Relaxed crystal structures

IrTe6Br3 (R-3c), relaxed in r2SCAN+D4:
{"group": "R-3c", "cell": {"a": 15.673, "c": 9.833}, "sites": [["Ir", "6a", 0, 0, 0.25], ["Te", "36f", 0.0718, 0.1621, 0.4045], ["Br", "18e", 0.7446, 0, 0.25]]}
